Relaxed crystal structures

KBa2CrTe5 (P21/m), relaxed in r2SCAN+rVV10:
{"group": "P2_1/m", "cell": {"a": 10.59, "b": 6.408, "c": 10.61, "beta": 122.98}, "sites": [["K", "2e", 0.4052, 0.25, 0.4006], ["Ba", "2e", 0.6391, 0.25, 1.0016], ["Ba", "2e", 0.993, 0.25, 0.6353], ["Cr", "2a", 0, 0, 0], ["Te", "2e", 0.2241, 0.25, 0.0152], ["Te", "2e", 0.02, 0.25, 0.2259], ["Te", "2e", 0.7759, 0.25, 0.7788], ["Te", "4f", 0.323, 0.0111, 0.6766]]}

CsCrICl2 (Cmcm), relaxed in r2SCAN+rVV10:
{"group": "Cmcm", "cell": {"a": 7.45, "b": 14.026, "c": 6.2}, "sites": [["Cs", "4c", 0, 0.6534, 0.25], ["Cr", "4a", 0, 0, 0], ["I", "4c", 0, 0.1918, 0.25], ["Cl", "8g", 0.2221, 0.9431, 0.25]]}

CsCrICl2 (Pnma), relaxed in r2SCAN+rVV10:
{"group": "Pbnm", "cell": {"a": 7.844, "b": 13.37, "c": 6.211}, "sites": [["Cs", "4c", 0.466, 0.1777, 0.25], ["Cr", "4a", 0, 0, 0], ["I", "4c", 0.3066, 0.9124, 0.25], ["Cl", "4c", 0.8179, 0.9137, 0.25], ["Cl", "4c", -0.002, 0.1373, 0.25]]}

Cs2BeCrCl6 (P21/m), relaxed in r2SCAN+rVV10:
{"group": "P2_1/m", "cell": {"a": 8.714, "b": 6.923, "c": 9.621, "beta": 90.9}, "sites": [["Cs", "2e", 0.7963, 0.25, 0.4219], ["Cs", "2e", 0.5375, 0.25, 0.8268], ["Be", "2e", 0.2665, 0.25, 0.3164], ["Cr", "2a", 0, 0, 0], ["Cl", "2e", 0.1596, 0.25, 0.9128], ["Cl", "2e", 0.8278, 0.25, 0.0667], ["Cl", "4f", 0.1362, 0.0127, 0.2735], ["Cl", "2e", 0.4599, 0.25, 0.2005], ["Cl", "2e", 0.327, 0.25, 0.5213]]}

Cs2BeCrBr6 (P21/m), relaxed in r2SCAN+rVV10:
{"group": "P2_1/m", "cell": {"a": 9.169, "b": 7.288, "c": 10.119, "beta": 90.33}, "sites": [["Cs", "2e", 0.7955, 0.25, 0.4212], ["Cs", "2e", 0.5442, 0.25, 0.8248], ["Be", "2e", 0.2633, 0.25, 0.3206], ["Cr", "2a", 0, 0, 0], ["Br", "2e", 0.1661, 0.25, 0.9148], ["Br", "2e", 0.8247, 0.25, 0.0675], ["Br", "4f", 0.13, 0.0072, 0.2772], ["Br", "2e", 0.4632, 0.25, 0.2016], ["Br", "2e", 0.3242, 0.25, 0.531]]}

Cs2BeCrCl6 (P-1), relaxed in r2SCAN+rVV10:
{"group": "P-1", "cell": {"a": 13.146, "b": 7.12, "c": 5.999, "alpha": 88.37, "beta": 85.78, "gamma": 80.89}, "sites": [["Cs", "2i", 0.1601, 0.4543, 0.2561], ["Cs", "2i", 0.6744, 0.0667, 0.2891], ["Be", "2i", 0.4267, 0.3835, 0.9798], ["Cr", "1a", 0, 0, 0], ["Cr", "1b", 0, 0, 0.5], ["Cl", "2i", 0.9254, 0.2495, 0.2545], ["Cl", "2i", 0.1583, 0.9546, 0.2689], ["Cl", "2i", 0.9223, 0.7713, 0.2238], ["Cl", "2i", 0.4082, 0.1673, 0.1846], ["Cl", "2i", 0.3243, 0.432, 0.7518], ["Cl", "2i", 0.4233, 0.6332, 0.1642]]}

Cs2BeCrCl6 (P-1), relaxed in r2SCAN+rVV10:
{"group": "P-1", "cell": {"a": 7.155, "b": 12.543, "c": 6.204, "alpha": 98.48, "beta": 87.95, "gamma": 89.91}, "sites": [["Cs", "2i", 0.4976, 0.1507, 0.3009], ["Cs", "2i", -0.0018, 0.6507, 0.2375], ["Be", "2i", 0.4971, 0.439, 0.1645], ["Cr", "1a", 0, 0, 0], ["Cr", "1b", 0, 0, 0.5], ["Cl", "2i", -0.0017, 0.1468, 0.2952], ["Cl", "2i", 0.2411, 0.9102, 0.2588], ["Cl", "2i", 0.7597, 0.9105, 0.1857], ["Cl", "2i", 0.2552, 0.3899, 0.2734], ["Cl", "2i", 0.7339, 0.3891, 0.2684], ["Cl", "2i", 0.4972, 0.6058, 0.1798]]}
